Relaxed structures from a DFT study of CH3NC adsorbed on Al/Ir-terminated IrAl(110)

They can include metastable forms and reference structures, such as a clean host or a free molecule. Learned potentials proposed many of the starting structures, and made any amorphous part.

A slab (Al32C2H3Ir32N), relaxed in rev-vdW-DF2 with the first 32 atoms held:
70
Lattice="10.4141 0 0 -3.4714 9.8185 0 0 0 25" pbc="T T F"
Ir 0.868 1.227 6
Al 3.471 1.227 6
Ir 6.075 1.227 6
Al 8.678 1.227 6
Al 0 3.682 6
Ir 2.603 3.682 6
Al 5.207 3.682 6
Ir 7.81 3.682 6
Ir -0.868 6.136 6
Al 1.736 6.136 6
Ir 4.339 6.136 6
Al 6.943 6.136 6
Al -1.736 8.591 6
Ir 0.868 8.591 6
Al 3.471 8.591 6
Ir 6.075 8.591 6
Al 0 0 8.126
Ir 2.603 0 8.126
Al 5.207 0 8.126
Ir 7.81 0 8.126
Ir -0.868 2.455 8.126
Al 1.736 2.455 8.126
Ir 4.339 2.455 8.126
Al 6.943 2.455 8.126
Al -1.736 4.909 8.126
Ir 0.868 4.909 8.126
Al 3.471 4.909 8.126
Ir 6.075 4.909 8.126
Ir -2.603 7.364 8.126
Al 0 7.364 8.126
Ir 2.603 7.364 8.126
Al 5.207 7.364 8.126
Ir 0.869 1.23 10.2
Ir 6.079 1.224 10.194
Ir 2.6 3.685 10.194
Ir 7.809 3.679 10.199
Ir 4.337 6.134 10.2
Ir -0.916 6.17 10.225
Ir 0.87 8.593 10.199
Ir 6.123 8.557 10.226
Al 3.478 1.237 10.268
Al 8.681 1.219 10.274
Al -0.003 3.69 10.274
Al 5.2 3.672 10.268
Al 1.727 6.136 10.274
Al 6.928 6.116 10.292
Al -1.721 8.612 10.292
Al 3.48 8.591 10.274
Ir 2.633 0.041 12.281
Ir -0.868 2.454 12.281
Ir 4.339 2.455 12.283
Ir 0.858 4.916 12.274
Ir 6.046 4.868 12.281
Ir 2.604 7.364 12.281
Ir 4.349 9.812 12.274
Al 0.001 0.033 12.472
Al 5.231 0.012 12.536
Al 6.939 2.428 12.536
Al 1.739 2.482 12.536
Al 3.447 4.897 12.536
Al 8.677 4.875 12.469
Ir -2.605 7.365 12.467
Al 0.032 7.376 12.469
Al 5.176 7.352 12.472
C -2.585 7.354 14.373
N -2.579 7.351 15.551
C -2.471 7.287 16.956
H -1.465 6.946 17.241
H 7.2 6.583 17.358
H -2.648 8.279 17.394

A slab (Al32C2H3Ir32N), relaxed in rev-vdW-DF2 with the first 32 atoms held:
70
Lattice="10.4141 0 0 -3.4714 9.8185 0 0 0 25" pbc="T T F"
Ir 0.868 1.227 6
Al 3.471 1.227 6
Ir 6.075 1.227 6
Al 8.678 1.227 6
Al 0 3.682 6
Ir 2.603 3.682 6
Al 5.207 3.682 6
Ir 7.81 3.682 6
Ir -0.868 6.136 6
Al 1.736 6.136 6
Ir 4.339 6.136 6
Al 6.943 6.136 6
Al -1.736 8.591 6
Ir 0.868 8.591 6
Al 3.471 8.591 6
Ir 6.075 8.591 6
Al 0 0 8.126
Ir 2.603 0 8.126
Al 5.207 0 8.126
Ir 7.81 0 8.126
Ir -0.868 2.455 8.126
Al 1.736 2.455 8.126
Ir 4.339 2.455 8.126
Al 6.943 2.455 8.126
Al -1.736 4.909 8.126
Ir 0.868 4.909 8.126
Al 3.471 4.909 8.126
Ir 6.075 4.909 8.126
Ir -2.603 7.364 8.126
Al 0 7.364 8.126
Ir 2.603 7.364 8.126
Al 5.207 7.364 8.126
Ir 0.869 1.23 10.2
Ir 6.079 1.224 10.194
Ir 2.6 3.685 10.194
Ir 7.809 3.679 10.199
Ir 4.338 6.134 10.2
Ir -0.915 6.17 10.225
Ir 0.87 8.593 10.199
Ir 6.123 8.557 10.226
Al 3.478 1.237 10.268
Al 8.681 1.218 10.274
Al -0.002 3.69 10.274
Al 5.2 3.672 10.268
Al 1.727 6.136 10.274
Al 6.928 6.116 10.292
Al -1.721 8.612 10.292
Al 3.481 8.591 10.274
Ir 2.633 0.041 12.282
Ir -0.868 2.454 12.281
Ir 4.339 2.455 12.283
Ir 0.858 4.916 12.274
Ir 6.046 4.868 12.281
Ir 2.604 7.364 12.281
Ir 4.349 9.812 12.274
Al 0.001 0.033 12.472
Al 5.231 0.012 12.536
Al 6.939 2.428 12.536
Al 1.739 2.481 12.536
Al 3.447 4.897 12.536
Al 8.677 4.875 12.469
Ir -2.605 7.365 12.467
Al 0.032 7.376 12.468
Al 5.176 7.352 12.473
C -2.582 7.354 14.373
N -2.57 7.35 15.551
C -2.486 7.308 16.958
H -1.671 6.638 17.268
H 6.982 6.939 17.381
H -2.289 8.315 17.353

A slab (Al32C2H3Ir32N), relaxed in rev-vdW-DF2 with the first 32 atoms held:
70
Lattice="10.4141 0 0 -3.4714 9.8185 0 0 0 25" pbc="T T F"
Ir 0.868 1.227 6
Al 3.471 1.227 6
Ir 6.075 1.227 6
Al 8.678 1.227 6
Al 0 3.682 6
Ir 2.603 3.682 6
Al 5.207 3.682 6
Ir 7.81 3.682 6
Ir -0.868 6.136 6
Al 1.736 6.136 6
Ir 4.339 6.136 6
Al 6.943 6.136 6
Al -1.736 8.591 6
Ir 0.868 8.591 6
Al 3.471 8.591 6
Ir 6.075 8.591 6
Al 0 0 8.126
Ir 2.603 0 8.126
Al 5.207 0 8.126
Ir 7.81 0 8.126
Ir -0.868 2.455 8.126
Al 1.736 2.455 8.126
Ir 4.339 2.455 8.126
Al 6.943 2.455 8.126
Al -1.736 4.909 8.126
Ir 0.868 4.909 8.126
Al 3.471 4.909 8.126
Ir 6.075 4.909 8.126
Ir -2.603 7.364 8.126
Al 0 7.364 8.126
Ir 2.603 7.364 8.126
Al 5.207 7.364 8.126
Ir 0.864 1.23 10.194
Ir 6.074 1.225 10.2
Ir 2.602 3.68 10.199
Ir 7.763 3.716 10.226
Ir -0.866 6.138 10.2
Ir 4.387 6.103 10.225
Ir 0.872 8.588 10.194
Ir 6.076 8.594 10.199
Al 3.465 1.218 10.268
Al 8.676 1.236 10.274
Al -0.009 3.681 10.274
Al 5.193 3.661 10.292
Al 1.744 6.137 10.274
Al 6.958 6.157 10.292
Al -1.729 8.601 10.268
Al 3.474 8.583 10.274
Ir 2.604 0 12.283
Ir 7.811 0 12.281
Ir 4.31 2.413 12.282
Ir 9.537 2.461 12.274
Ir 0.868 4.909 12.281
Ir -2.574 7.405 12.281
Ir 2.614 7.356 12.274
Al 0.004 0.027 12.536
Al 1.712 2.442 12.536
Al 6.942 2.421 12.473
Al -1.704 4.921 12.473
Al 3.44 4.896 12.468
Ir 6.078 4.908 12.467
Al 0.025 7.376 12.536
Al 5.209 7.398 12.468
Al 1.733 9.791 12.536
C 6.052 4.928 14.373
N 6.042 4.938 15.551
C 5.919 5.013 16.954
H 5.505 5.989 17.245
H 5.25 4.219 17.314
H 6.904 4.889 17.427

A slab (Al32C2H3Ir32N), relaxed in rev-vdW-DF2 with the first 32 atoms held:
70
Lattice="10.4141 0 0 -3.4714 9.8185 0 0 0 25" pbc="T T F"
Ir 0.868 1.227 6
Al 3.471 1.227 6
Ir 6.075 1.227 6
Al 8.678 1.227 6
Al 0 3.682 6
Ir 2.603 3.682 6
Al 5.207 3.682 6
Ir 7.81 3.682 6
Ir -0.868 6.136 6
Al 1.736 6.136 6
Ir 4.339 6.136 6
Al 6.943 6.136 6
Al -1.736 8.591 6
Ir 0.868 8.591 6
Al 3.471 8.591 6
Ir 6.075 8.591 6
Al 0 0 8.126
Ir 2.603 0 8.126
Al 5.207 0 8.126
Ir 7.81 0 8.126
Ir -0.868 2.455 8.126
Al 1.736 2.455 8.126
Ir 4.339 2.455 8.126
Al 6.943 2.455 8.126
Al -1.736 4.909 8.126
Ir 0.868 4.909 8.126
Al 3.471 4.909 8.126
Ir 6.075 4.909 8.126
Ir -2.603 7.364 8.126
Al 0 7.364 8.126
Ir 2.603 7.364 8.126
Al 5.207 7.364 8.126
Ir 0.869 1.23 10.2
Ir 6.079 1.224 10.194
Ir 2.6 3.685 10.194
Ir 7.809 3.679 10.2
Ir 4.337 6.134 10.199
Ir -0.916 6.17 10.226
Ir 0.87 8.593 10.2
Ir 6.123 8.557 10.226
Al 3.478 1.237 10.268
Al 8.681 1.219 10.274
Al -0.003 3.691 10.274
Al 5.2 3.672 10.268
Al 1.727 6.136 10.274
Al 6.928 6.116 10.292
Al -1.721 8.612 10.292
Al 3.48 8.592 10.274
Ir 2.632 0.041 12.282
Ir -0.868 2.455 12.281
Ir 4.339 2.454 12.283
Ir 0.858 4.916 12.274
Ir 6.045 4.868 12.281
Ir 2.603 7.364 12.281
Ir 4.349 9.812 12.274
Al 0.001 0.033 12.47
Al 5.231 0.012 12.536
Al 6.939 2.428 12.536
Al 1.739 2.482 12.536
Al 3.447 4.897 12.536
Al 8.677 4.875 12.471
Ir -2.603 7.363 12.467
Al 0.031 7.376 12.471
Al 5.175 7.352 12.47
C 7.801 7.361 14.373
N 7.795 7.359 15.551
C 7.761 7.356 16.96
H 6.783 6.996 17.312
H -2.489 8.373 17.343
H -1.867 6.696 17.357

A slab (Al32C2H3Ir32N), relaxed in rev-vdW-DF2 with the first 32 atoms held:
70
Lattice="10.4141 0 0 -3.4714 9.8185 0 0 0 25" pbc="T T F"
Ir 0.868 1.227 6
Al 3.471 1.227 6
Ir 6.075 1.227 6
Al 8.678 1.227 6
Al 0 3.682 6
Ir 2.603 3.682 6
Al 5.207 3.682 6
Ir 7.81 3.682 6
Ir -0.868 6.136 6
Al 1.736 6.136 6
Ir 4.339 6.136 6
Al 6.943 6.136 6
Al -1.736 8.591 6
Ir 0.868 8.591 6
Al 3.471 8.591 6
Ir 6.075 8.591 6
Al 0 0 8.126
Ir 2.603 0 8.126
Al 5.207 0 8.126
Ir 7.81 0 8.126
Ir -0.868 2.455 8.126
Al 1.736 2.455 8.126
Ir 4.339 2.455 8.126
Al 6.943 2.455 8.126
Al -1.736 4.909 8.126
Ir 0.868 4.909 8.126
Al 3.471 4.909 8.126
Ir 6.075 4.909 8.126
Ir -2.603 7.364 8.126
Al 0 7.364 8.126
Ir 2.603 7.364 8.126
Al 5.207 7.364 8.126
Ir 0.872 1.224 10.202
Ir 6.073 1.231 10.2
Ir 2.608 3.681 10.2
Ir 7.797 3.688 10.209
Ir 4.35 6.126 10.209
Ir -0.887 6.156 10.211
Ir 0.863 8.594 10.202
Ir 6.099 8.579 10.211
Al 3.472 1.228 10.278
Al 8.68 1.224 10.261
Al 0.006 3.679 10.278
Al 5.2 3.673 10.271
Al 1.733 6.137 10.261
Al 6.94 6.132 10.284
Al -1.727 8.603 10.275
Al 3.466 8.596 10.278
Ir 7.814 0.029 12.273
Ir 9.548 2.418 12.276
Ir 4.349 2.468 12.287
Ir 0.896 4.922 12.273
Ir 2.57 7.353 12.276
Ir -0.874 9.809 12.287
Al -1.647 4.837 12.449
Ir 6.105 4.949 12.364
Ir 7.75 7.276 12.395
Al 5.109 7.422 12.449
Al 5.216 0 12.517
Al 1.733 2.463 12.516
Al 6.942 2.471 12.55
Al 3.489 4.914 12.549
Al -0.03 7.355 12.546
Al 6.945 9.787 12.545
C 6.958 6.186 13.929
N 6.913 6.128 15.153
H 5.606 4.525 15.555
C 6.276 5.228 16.081
H 7.047 4.659 16.622
H 5.705 5.807 16.82
